Relaxed structures from a DFT study of the asymmetric 30° grain boundary (-1 -5 7)/(1 -7 5) in C54 TiSi2

They can include metastable forms and reference structures, such as a clean host or a free molecule. Learned potentials proposed many of the starting structures, and made any amorphous part.

A form of the boundary (132 Si and 66 Ti atoms), relaxed in r2SCAN:
198
Lattice="7.6103 0 0.0019 2.4128 11.5434 0.014 -2.2397 -3.2916 31.8515" pbc="T T T"
Ti 7.283 5.312 0.115
Si 1.969 8.844 0.198
Si 6.52 7.928 0.448
Si 6.472 -0.02 0.537
Ti 5.719 2.598 0.812
Si 5.815 10.641 0.797
Ti 2.663 1.725 1.039
Si 4.955 5.24 1.126
Si 1.88 4.334 1.325
Si 4.239 7.912 1.522
Si 8.789 7.029 1.752
Ti 3.473 10.517 1.821
Si 0.317 1.596 2.062
Ti 8.051 9.645 2.074
Si 4.87 0.71 2.307
Si 7.208 4.283 2.44
Si 4.18 3.396 2.637
Ti 6.445 6.92 2.804
Ti 3.399 6.02 2.975
Si 5.691 9.475 3.036
Si 2.605 0.694 3.345
Si 2.649 8.601 3.375
Ti 1.87 3.306 3.619
Si 7.147 -0.227 3.749
Ti 6.387 2.372 3.97
Si 1.092 5.968 4.03
Si 5.568 5.029 4.279
Si 7.985 8.601 4.42
Ti 4.754 -0.279 4.66
Si 4.809 7.652 4.759
Ti 4.173 10.309 4.842
Si 4.049 2.346 4.923
Si 0.985 1.441 5.044
Si 3.283 4.931 5.192
Si 7.816 4.092 5.255
Ti 7.067 6.673 5.799
Ti 2.445 7.546 5.815
Si 6.271 9.264 5.961
Si 1.864 10.208 6.095
Si 2.873 0.656 6.309
Si 6.466 1.388 6.391
Ti 5.546 3.898 6.585
Ti 2.557 3.138 6.858
Si 4.829 -0.348 7.272
Si 3.959 10.498 7.29
Si 7.954 4.483 7.487
Si 3.637 5.525 7.465
Ti 4.912 7.907 7.591
Ti 8.036 8.842 7.893
Si 4.752 1.948 8.049
Si 0.41 2.265 8.374
Si 7.101 6.554 8.379
Si 2.526 7.506 8.529
Ti 7.052 -0.064 8.626
Ti 2.55 0.839 8.898
Si 1.969 5.057 9.197
Si 5.027 5.962 9.402
Si 4.105 9.982 9.464
Si 4.764 -0.692 9.633
Ti 4.053 3.624 9.662
Ti 7.125 4.441 9.913
Si 6.395 8.568 9.907
Si 6.209 2.068 10.135
Si 1.832 9.466 10.186
Si 1.737 2.935 10.458
Ti 1.023 7.085 10.549
Ti 4.069 7.975 10.838
Si 0.93 0.616 10.896
Si 3.997 1.536 11.171
Si 3.258 5.648 11.253
Ti 3.164 -0.858 11.512
Si 6.336 6.561 11.51
Ti 6.224 0.055 11.734
Si 5.546 4.204 11.898
Si 7.831 9.213 12.128
Si 0.992 5.097 12.156
Si 3.264 10.117 12.39
Ti 0.159 2.722 12.465
Ti 3.21 3.619 12.731
Si 2.516 7.773 12.839
Si 2.381 1.254 13.084
Si 5.564 8.681 13.081
Si 5.444 2.149 13.325
Ti 4.748 6.303 13.454
Ti 7.804 7.207 13.688
Si 4.678 -0.197 13.758
Si 0.111 0.703 14.012
Si 6.983 4.834 14.056
Si 2.42 5.726 14.296
Ti 1.709 9.871 14.373
Ti 2.353 -0.765 14.624
Si 1.649 3.382 14.726
Si 4.704 4.275 14.972
Si 3.946 8.406 14.999
Si 6.998 9.308 15.233
Ti 3.881 1.902 15.32
Ti 6.933 2.8 15.567
Si 6.242 6.96 15.69
Si 6.116 0.427 15.928
Si 1.676 7.861 15.928
Si 1.55 1.329 16.166
Ti 0.858 5.488 16.289
Ti 3.91 6.387 16.536
Si 0.794 -1.019 16.623
Si 3.846 -0.117 16.857
Si 3.088 4.014 16.884
Si 6.143 4.907 17.129
Ti 5.439 9.054 17.232
Ti 6.083 -1.582 17.483
Si 5.372 2.562 17.56
Si 0.809 3.455 17.799
Si 7.68 7.585 17.844
Si 3.113 8.486 18.098
Ti -0.013 1.082 18.168
Ti 3.044 1.986 18.402
Si 2.348 6.14 18.531
Si 2.227 -0.392 18.775
Si 5.41 7.035 18.771
Si 5.276 0.516 19.017
Ti 4.582 4.67 19.125
Ti 7.632 5.567 19.39
Si 4.527 -1.828 19.466
Si -0.04 -0.924 19.728
Si 6.8 3.192 19.699
Si 2.245 4.084 19.958
Ti 1.567 8.233 20.122
Si 1.456 1.728 20.346
Ti 4.627 9.147 20.343
Si 4.533 2.64 20.603
Si 3.794 6.753 20.685
Ti 3.722 0.314 21.018
Si 6.861 7.673 20.96
Ti 6.768 1.204 21.307
Si 6.055 5.354 21.398
Si 5.96 -1.177 21.67
Si 1.583 6.221 21.721
Si 1.397 -0.279 21.949
Ti 0.667 3.848 21.943
Ti 3.738 4.665 22.193
Si 3.027 8.981 22.222
Si 3.687 -1.693 22.392
Si 2.764 2.327 22.454
Si 5.822 3.232 22.659
Ti 5.242 7.45 22.958
Ti 0.739 8.352 23.23
Si 5.266 0.783 23.327
Si 0.69 1.735 23.477
Si 7.382 6.024 23.482
Si 3.04 6.34 23.806
Ti -0.245 -0.553 23.963
Ti 2.88 0.381 24.265
Si 4.154 2.764 24.391
Si -0.162 3.806 24.368
Si 3.833 -2.209 24.566
Si 2.963 8.637 24.584
Ti 5.235 5.15 24.998
Ti 2.246 4.391 25.271
Si 1.326 6.901 25.464
Si 4.919 7.633 25.547
Si 5.928 -1.919 25.761
Si 1.521 -0.975 25.895
Ti 5.346 0.743 26.041
Ti 0.724 1.616 26.057
Si -0.024 4.196 26.601
Si 4.509 3.358 26.664
Si 6.806 6.848 26.812
Si 3.743 5.943 26.933
Ti 3.619 -2.02 27.014
Si 2.983 0.637 27.097
Ti 3.038 8.568 27.196
Si -0.193 -0.312 27.436
Si 2.224 3.26 27.576
Si 6.7 2.321 27.826
Ti 1.404 5.917 27.886
Si 0.645 8.516 28.107
Ti 5.921 4.983 28.237
Si 5.142 -0.313 28.481
Si 5.187 7.594 28.511
Si 2.1 -1.186 28.82
Ti 4.393 2.269 28.881
Ti 1.346 1.369 29.052
Si 3.612 4.893 29.219
Si 0.584 4.006 29.416
Si 2.922 7.579 29.549
Ti -0.26 -1.357 29.782
Si 7.474 6.692 29.794
Ti 4.318 -2.229 30.035
Si -0.997 1.259 30.104
Si 3.553 0.377 30.333
Si 5.912 3.955 30.531
Si 2.837 3.049 30.73
Ti 5.128 6.564 30.817
Ti 2.072 5.69 31.043
Si 1.976 -2.352 31.058
Si -1.093 -3.234 31.305
Si 1.272 0.361 31.408
Si 5.823 -0.555 31.657
Ti 0.509 2.977 31.741

A form of the boundary (128 Si and 64 Ti atoms), relaxed in r2SCAN:
192
Lattice="7.6103 0 -0.0046 2.4128 11.5434 -0.0047 0.4143 1.2234 31.0023" pbc="T T T"
Ti 8.494 11.093 0.123
Si 0.773 3.071 0.162
Si 5.326 2.174 0.419
Si 7.681 5.755 0.539
Si 4.608 4.86 0.765
Ti 6.914 8.372 0.839
Ti 3.855 7.486 1.079
Si 6.163 10.986 1.131
Si 3.096 10.099 1.379
Si 3.046 2.147 1.484
Si 7.594 1.258 1.726
Ti 2.278 4.769 1.794
Ti 6.838 3.876 2.027
Si 9.117 7.382 2.097
Si 6.071 6.487 2.329
Si 8.419 10.041 2.467
Si 5.375 9.17 2.699
Ti 5.268 1.131 2.755
Ti 2.22 0.258 2.965
Si 4.505 3.8 3.018
Si 1.414 2.871 3.259
Si 3.794 6.462 3.402
Si 8.324 5.575 3.652
Ti 3.014 9.053 3.713
Ti 7.575 8.157 4.009
Si 9.9 11.697 3.959
Si 6.854 10.772 4.293
Si 6.75 2.876 4.366
Si 3.704 1.991 4.509
Ti 5.999 5.47 4.669
Ti 2.928 4.589 4.862
Si 5.255 8.028 4.957
Si 2.13 7.143 5.238
Si 4.593 10.707 5.227
Ti 1.384 1.868 5.587
Si 9.047 9.905 5.579
Ti 5.964 0.965 5.852
Si 8.179 4.574 5.993
Si 5.137 3.627 6.206
Si 4.462 6.238 6.513
Si 7.444 7.07 6.541
Si 3.61 0.87 6.677
Ti 3.659 8.849 6.664
Ti 6.667 9.71 6.785
Si 2.988 11.394 6.879
Si 2.897 3.493 7.041
Si 7.334 2.733 7.321
Ti 2.159 6.147 7.632
Si 9.032 8.623 7.629
Ti 6.475 5.135 8.109
Si 5.33 7.838 8.253
Si 6.426 0.49 8.415
Ti 1.871 1.565 8.404
Ti 4.949 2.532 8.518
Si 4.377 10.303 8.512
Si 6.35 11.52 8.839
Si 2.827 4.036 9.3
Si 8.036 3.495 9.467
Ti 7.594 7.543 9.453
Si 8.397 9.938 9.47
Ti 3.036 8.488 9.799
Si 7.724 1.21 10.292
Si 2.155 6.166 10.279
Si 5.304 7 10.463
Si 3.222 1.947 10.554
Si 4.747 4.575 10.806
Ti 4.601 11.216 10.807
Ti 5.298 0.51 10.922
Si 7.562 5.526 11.056
Si 6.763 9.657 11.213
Si 2.279 10.518 11.453
Ti 6.819 3.177 11.666
Ti 2.255 4.111 11.883
Si 9.105 8.187 11.855
Si 4.529 9.063 12.101
Si 1.421 1.77 12.343
Ti 3.732 6.679 12.395
Si 4.507 2.66 12.493
Ti 6.781 7.624 12.714
Si 6.125 11.83 12.941
Si 6.003 5.268 13.119
Si 6.741 1.146 13.18
Si 1.417 6.188 13.376
Ti 8.319 10.305 13.442
Ti 3.774 11.199 13.715
Si 8.306 3.859 13.873
Si 2.943 8.815 14.035
Si 3.759 4.757 14.098
Si 5.998 9.716 14.284
Ti 2.926 2.376 14.475
Ti 5.98 3.281 14.709
Si 5.252 7.383 14.745
Si 8.284 8.291 14.987
Si 5.144 0.905 15.061
Si 0.605 1.798 15.319
Ti 7.496 5.929 15.383
Ti 2.923 6.83 15.619
Si 9.814 10.96 15.684
Si 5.274 11.853 15.942
Si 2.134 4.468 16.016
Si 5.166 5.375 16.258
Ti 4.438 9.478 16.294
Ti 7.493 10.382 16.528
Si 4.42 3.042 16.719
Si 6.659 8.001 16.905
Si 7.476 3.944 16.968
Si 2.113 8.899 17.13
Ti 6.645 1.559 17.288
Ti 2.099 2.453 17.561
Si 9.001 6.57 17.627
Si 3.677 11.612 17.823
Si 4.415 7.49 17.884
Si 4.293 0.929 18.062
Ti 3.637 5.134 18.289
Si 5.912 10.098 18.51
Ti 6.687 6.079 18.608
Si 8.997 10.988 18.66
Si 5.89 3.695 18.902
Si 1.314 4.571 19.148
Ti 8.163 8.647 19.12
Ti 3.599 9.581 19.337
Si 8.14 2.24 19.55
Si 3.656 3.101 19.79
Si 2.856 7.232 19.947
Ti 5.121 12.248 20.08
Ti 5.817 1.542 20.196
Si 5.671 8.183 20.197
Si 7.196 10.811 20.449
Si 5.114 5.758 20.54
Si 8.264 6.592 20.724
Si 2.695 11.548 20.711
Ti 7.382 4.27 21.203
Si 2.022 2.82 21.533
Si 2.383 9.263 21.536
Ti 2.824 5.215 21.55
Si 7.591 8.722 21.703
Si 4.069 1.238 22.164
Si 6.041 2.455 22.491
Ti 5.47 10.226 22.485
Ti 8.548 11.193 22.599
Si 3.992 12.268 22.588
Si 5.089 4.92 22.75
Ti 3.944 7.623 22.894
Si 1.386 4.135 23.374
Ti 8.26 6.611 23.371
Si 3.085 10.025 23.682
Si 7.522 9.265 23.962
Si 7.43 1.364 24.124
Ti 3.752 3.048 24.218
Ti 6.76 3.909 24.339
Si 6.809 11.888 24.326
Si 2.974 5.688 24.462
Si 5.957 6.52 24.489
Si 5.281 9.131 24.797
Si 2.239 8.184 25.01
Ti 4.455 11.793 25.151
Si 1.371 2.854 25.424
Ti 9.034 10.89 25.416
Si 5.826 2.051 25.775
Si 8.288 5.615 25.765
Si 5.163 4.73 26.046
Ti 7.49 8.169 26.141
Ti 4.419 7.288 26.334
Si 6.715 10.767 26.494
Si 3.668 9.882 26.637
Si 3.564 1.986 26.71
Ti 2.843 4.601 26.994
Si 2.931 12.604 27.039
Ti 7.405 3.705 27.29
Si 2.095 7.183 27.351
Si 6.624 6.296 27.6
Si 9.004 9.887 27.744
Si 5.914 8.958 27.985
Ti 8.199 12.5 28.038
Ti 5.15 11.627 28.248
Si 5.043 3.588 28.304
Si 1.999 2.717 28.536
Si 4.347 6.271 28.673
Si 1.301 5.377 28.906
Ti 3.58 8.882 28.975
Ti 8.14 7.989 29.209
Si 2.825 11.5 29.276
Si 7.373 10.611 29.519
Si 7.322 2.659 29.623
Si 4.255 1.772 29.872
Ti 6.563 5.272 29.924
Ti 3.505 4.386 30.164
Si 5.81 7.898 30.238
Si 2.737 7.003 30.464
Si 5.093 10.584 30.584
Si 9.645 9.688 30.841
Ti 1.925 1.665 30.88

A form of the boundary (124 Si and 62 Ti atoms), relaxed in r2SCAN:
186
Lattice="7.6103 0 -0.0083 2.4128 11.5434 -0.0001 -0.6181 4.9888 29.9655" pbc="T T T"
Si 6.193 7.575 0.047
Si 3.122 6.671 0.302
Ti 5.429 10.189 0.356
Ti 2.369 9.291 0.601
Si 2.26 1.269 0.665
Si 6.81 0.359 0.898
Si 1.556 3.942 1.026
Si 6.106 3.05 1.267
Ti 8.407 6.565 1.312
Ti 5.345 5.682 1.525
Si 7.641 9.198 1.598
Si 4.575 8.295 1.826
Si 6.939 11.867 1.981
Si 3.874 11.003 2.209
Ti 3.761 2.946 2.298
Ti 0.719 2.065 2.529
Si 3.002 5.567 2.563
Si 7.547 4.668 2.796
Si 2.285 8.238 2.935
Si 6.864 7.365 3.143
Ti 9.148 10.885 3.261
Si 5.987 1.897 3.501
Ti 6.089 9.976 3.458
Si 2.935 1.028 3.786
Si 5.284 4.665 3.842
Ti 4.55 7.294 4.144
Si 2.22 3.741 4.216
Ti 1.434 6.315 4.46
Si 3.788 9.927 4.472
Si 8.267 9.004 4.759
Si 0.681 1.053 4.895
Ti 7.444 3.692 5.156
Si 7.55 11.558 5.225
Ti 4.435 2.705 5.285
Si 6.715 6.305 5.44
Si 3.65 5.396 5.548
Si 2.806 8.052 5.765
Si 6.057 8.942 5.785
Ti 5.219 11.662 6.208
Ti 2.186 10.636 6.271
Si 6.568 1.666 6.436
Si 2.087 2.64 6.57
Si 5.516 4.557 6.811
Si 1.484 5.331 6.922
Ti 8.12 7.995 7.162
Ti 5.123 7.058 7.303
Si 4.404 9.677 7.318
Si 4.226 2.749 7.745
Si 7.466 3.551 7.823
Si 2.835 8.033 8.048
Ti 7.664 11.757 8.028
Si 7.27 5.934 8.385
Ti 3.117 12.616 8.382
Si 3.146 5.889 8.918
Si 2.069 10.262 8.86
Si 5.296 11.243 8.924
Ti 2.122 3.635 9.134
Ti 5.264 4.578 9.421
Si 4.66 8.762 9.611
Si 7.472 9.648 9.641
Si 4.353 2.173 9.924
Si 7.439 3.045 10.147
Ti 6.681 7.317 10.226
Ti 2.133 8.15 10.405
Si 9.061 12.303 10.376
Si 1.234 5.769 10.615
Si 4.498 13.173 10.666
Si 4.372 6.649 10.983
Ti 3.67 10.806 10.985
Ti 6.729 11.697 11.302
Si 3.6 4.324 11.394
Si 6.653 5.236 11.684
Si 5.905 9.38 11.715
Si 8.94 10.269 11.897
Ti 5.821 2.85 12.005
Ti 1.278 3.771 12.232
Si 8.197 7.926 12.388
Si 3.623 8.828 12.622
Si 2.88 12.93 12.607
Si 3.516 2.284 12.877
Ti 2.801 6.434 12.954
Ti 5.852 7.342 13.201
Si 5.164 11.491 13.303
Si 5.044 4.967 13.581
Si 8.227 12.389 13.558
Si 0.484 5.866 13.814
Ti 7.402 10.024 13.919
Ti 2.84 10.923 14.156
Si 7.334 3.52 14.252
Si 2.77 4.417 14.495
Si 2.021 8.552 14.526
Si 5.069 9.443 14.759
Ti 4.362 13.587 14.847
Ti 5.01 2.952 15.116
Si 4.303 7.095 15.205
Si 7.351 7.987 15.438
Si 6.602 12.121 15.469
Si 2.038 13.019 15.711
Ti 6.532 5.616 15.808
Ti 1.97 6.514 16.044
Si 8.888 10.673 16.15
Si 1.145 4.15 16.406
Si 4.328 11.572 16.383
Si 4.208 5.048 16.66
Ti 3.52 9.197 16.763
Ti 6.571 10.105 17.01
Si 5.856 14.254 17.087
Si 5.749 7.711 17.341
Si 6.492 3.609 17.357
Si 1.175 8.613 17.575
Ti 8.094 12.768 17.732
Ti 3.551 13.689 17.959
Si 0.432 6.27 18.067
Si 3.468 7.159 18.248
Si 2.719 11.303 18.28
Si 5.772 12.215 18.57
Ti 2.643 4.842 18.662
Ti 5.702 5.733 18.979
Si 5 9.89 18.98
Si 4.874 3.366 19.298
Si 8.138 10.77 19.349
Si 0.311 4.236 19.588
Ti 7.239 8.389 19.558
Ti 2.692 9.222 19.737
Si 1.933 13.494 19.816
Si 5.019 14.366 20.04
Si 1.9 6.891 20.323
Si 4.712 7.776 20.352
Ti 4.108 11.961 20.543
Ti 7.25 12.904 20.83
Si 4.077 5.296 21.04
Si 6.226 10.65 21.045
Si 7.303 6.277 21.104
Ti 6.255 3.923 21.582
Si 2.102 10.605 21.579
Ti 1.709 4.782 21.936
Si 6.537 8.506 21.916
Si 1.906 12.988 22.14
Si 5.146 13.79 22.219
Si 4.969 6.862 22.645
Ti 4.249 9.481 22.661
Ti 1.252 8.544 22.802
Si 7.889 11.208 23.042
Si 3.856 11.982 23.153
Si 7.285 13.899 23.394
Si 2.804 14.873 23.528
Ti 7.187 5.903 23.692
Ti 4.153 4.877 23.755
Si 3.315 7.597 24.178
Si 6.566 8.487 24.199
Si 5.722 11.143 24.415
Si 2.658 10.234 24.523
Si 1.822 4.98 24.739
Ti 4.937 13.833 24.678
Ti 1.928 12.847 24.808
Si 8.691 15.486 25.068
Si 1.105 7.535 25.204
Si 5.585 6.612 25.492
Ti 7.938 10.224 25.504
Si 7.153 12.798 25.747
Ti 4.822 9.245 25.819
Si 4.088 11.874 26.122
Si 6.437 15.511 26.178
Ti 3.283 6.563 26.506
Si 3.385 14.642 26.463
Ti 0.225 5.654 26.702
Si 2.508 9.174 26.82
Si 7.087 8.301 27.028
Si 1.825 11.871 27.168
Si 6.37 10.971 27.401
Ti 8.653 14.474 27.434
Ti 5.611 13.593 27.666
Si 5.498 5.535 27.755
Si 2.434 4.672 27.982
Si 4.797 8.244 28.138
Si 1.731 7.341 28.365
Ti 4.027 10.857 28.439
Ti 0.965 9.974 28.652
Si 3.266 13.489 28.697
Si 7.816 12.597 28.938
Si 2.562 16.18 29.065
Si 7.112 15.27 29.299
Ti 7.003 7.248 29.362
Ti 3.943 6.35 29.607
Si 6.25 9.868 29.662
Si 3.179 8.964 29.917

A form of the boundary (128 Si and 64 Ti atoms), relaxed in r2SCAN:
192
Lattice="7.6103 0 0.0036 2.4128 11.5434 -0.0034 0.5298 1.4012 30.9435" pbc="T T T"
Ti 8.493 11.094 0.124
Si 0.773 3.076 0.162
Si 5.324 2.181 0.416
Si 7.68 5.756 0.541
Si 4.609 4.858 0.765
Ti 6.915 8.368 0.843
Ti 3.855 7.482 1.088
Si 6.166 10.991 1.128
Si 3.098 10.101 1.377
Si 3.045 2.154 1.48
Si 7.597 1.26 1.72
Ti 2.277 4.769 1.798
Ti 6.835 3.875 2.03
Si 9.115 7.376 2.1
Si 6.073 6.48 2.339
Si 8.422 10.038 2.462
Ti 5.275 1.137 2.746
Si 5.375 9.177 2.689
Ti 2.222 0.264 2.955
Si 4.501 3.81 3.03
Si 1.416 2.876 3.266
Si 3.787 6.442 3.424
Si 8.319 5.569 3.668
Ti 3.019 9.047 3.701
Ti 7.581 8.158 4.008
Si 9.912 11.705 3.957
Si 6.873 10.795 4.283
Si 6.748 2.882 4.375
Si 3.702 1.999 4.5
Ti 5.979 5.474 4.69
Ti 2.92 4.567 4.914
Si 5.25 8.047 4.911
Si 2.133 7.14 5.239
Si 4.617 10.696 5.202
Ti 1.382 1.874 5.585
Si 9.072 9.901 5.563
Ti 5.983 0.963 5.845
Si 8.142 4.542 5.965
Si 5.102 3.593 6.189
Si 7.439 7.112 6.549
Si 4.474 6.318 6.595
Si 3.631 0.908 6.654
Ti 3.703 8.838 6.666
Ti 6.724 9.745 6.736
Si 3.005 11.356 6.841
Si 2.79 3.512 7.243
Si 7.384 2.774 7.442
Ti 2.048 6.105 7.6
Si 9.078 8.639 7.615
Ti 6.605 5.159 8.145
Si 5.475 7.945 8.221
Si 6.575 0.607 8.412
Ti 1.866 1.451 8.37
Ti 4.971 2.554 8.503
Si 4.43 10.319 8.499
Si 4.07 5.031 8.59
Si 6.454 11.518 8.769
Si 8.477 10.032 9.433
Si 1.032 3.737 9.457
Ti 7.7 7.628 9.5
Ti 3.091 8.513 9.771
Si 2.286 6.101 10.191
Si 7.806 1.33 10.286
Si 3.168 2.212 10.429
Si 5.384 7.058 10.417
Ti 4.683 11.318 10.774
Ti 5.337 0.615 10.866
Si 4.787 4.584 10.86
Si 7.627 5.599 11.033
Si 6.852 9.746 11.185
Si 2.352 10.62 11.404
Ti 6.912 3.274 11.612
Si 9.181 8.252 11.812
Ti 2.333 4.197 11.887
Si 4.603 9.15 12.056
Si 1.511 1.866 12.311
Ti 3.81 6.763 12.364
Si 4.576 2.689 12.455
Ti 6.855 7.715 12.687
Si 6.195 11.911 12.9
Si 6.816 1.236 13.133
Si 6.101 5.356 13.104
Si 1.5 6.278 13.359
Ti 8.393 10.392 13.406
Ti 3.849 11.288 13.679
Si 8.372 3.942 13.85
Si 3.022 8.902 14.001
Si 3.841 4.841 14.068
Si 6.072 9.805 14.254
Ti 2.999 2.467 14.449
Ti 6.05 3.364 14.68
Si 5.326 7.469 14.711
Si 5.221 0.986 15.024
Si 8.363 8.375 14.952
Si 0.675 1.883 15.29
Ti 7.567 6.017 15.359
Ti 3 6.916 15.585
Si 9.893 11.05 15.654
Si 5.346 11.946 15.919
Si 2.204 4.557 15.992
Si 5.241 5.463 16.233
Ti 4.518 9.568 16.264
Ti 7.569 10.465 16.494
Si 4.496 3.128 16.69
Si 7.546 4.031 16.943
Si 6.726 8.091 16.876
Si 2.196 8.991 17.094
Ti 6.719 1.645 17.264
Ti 2.174 2.54 17.538
Si 9.068 6.654 17.585
Si 4.466 7.577 17.839
Si 3.752 11.697 17.811
Si 4.373 1.022 18.044
Ti 3.712 5.217 18.257
Si 5.992 10.244 18.489
Ti 6.758 6.169 18.58
Si 9.056 11.067 18.633
Si 5.964 3.782 18.888
Si 1.386 4.681 19.132
Ti 8.235 8.735 19.057
Ti 3.656 9.658 19.332
Si 8.216 2.312 19.54
Si 3.715 3.186 19.759
Si 2.941 7.333 19.911
Si 5.781 8.348 20.084
Ti 5.231 12.318 20.078
Ti 5.885 1.615 20.17
Si 5.184 5.874 20.527
Si 7.399 10.72 20.515
Si 2.762 11.602 20.658
Si 8.281 6.831 20.753
Ti 7.476 4.42 21.172
Ti 2.867 5.304 21.444
Si 2.091 2.901 21.511
Si 9.536 9.195 21.487
Si 4.113 1.414 22.175
Si 6.138 2.614 22.445
Si 6.498 7.901 22.354
Ti 5.597 10.379 22.441
Si 3.993 12.325 22.532
Ti 8.701 11.482 22.574
Si 5.093 4.987 22.723
Ti 3.963 7.773 22.799
Si 1.49 4.294 23.329
Ti 8.52 6.827 23.344
Si 3.184 10.159 23.502
Si 7.778 9.421 23.701
Si 7.563 1.576 24.103
Ti 3.844 3.187 24.208
Ti 6.864 4.094 24.278
Si 6.093 6.615 24.349
Si 6.936 12.025 24.289
Si 3.128 5.82 24.395
Si 5.466 9.339 24.755
Si 2.426 8.391 24.979
Ti 4.585 11.969 25.099
Si 1.496 3.031 25.381
Ti 9.185 11.059 25.359
Si 5.95 2.237 25.742
Si 8.435 5.792 25.705
Si 5.318 4.885 26.033
Ti 7.648 8.366 26.03
Ti 4.588 7.458 26.254
Si 6.866 10.933 26.444
Si 3.819 10.05 26.569
Si 3.694 2.137 26.661
Ti 2.987 4.775 26.935
Si 0.656 1.228 26.987
Ti 7.549 3.886 27.243
Si 2.249 7.363 27.276
Si 6.78 6.49 27.52
Si 9.152 10.057 27.678
Si 6.066 9.122 27.914
Ti 8.345 12.668 27.989
Ti 5.293 11.795 28.197
Si 5.192 3.756 28.255
Si 2.145 2.894 28.482
Si 4.495 6.452 28.604
Si 1.452 5.556 28.844
Ti 3.733 9.057 28.914
Ti 8.291 8.163 29.145
Si 2.971 11.672 29.224
Si 7.522 10.779 29.463
Si 7.47 2.831 29.567
Si 4.401 1.941 29.816
Ti 6.713 5.451 29.856
Ti 3.653 4.565 30.101
Si 5.958 8.074 30.179
Si 2.887 7.176 30.403
Si 5.243 10.751 30.528
Ti 2.075 1.838 30.82
Si 9.795 9.856 30.782
